Relaxed crystal structures

TlScMo2O8 (P-3m1), relaxed in r2SCAN:
{"group": "P-3m1", "cell": {"a": 5.815, "c": 7.42}, "sites": [["Tl", "1a", 0, 0, 0], ["Sc", "1b", 0, 0, 0.5], ["Mo", "2d", "1/3", "2/3", 0.2545], ["O", "2d", "1/3", "2/3", 0.0225], ["O", "6i", 0.1658, 0.8342, 0.3311]]}
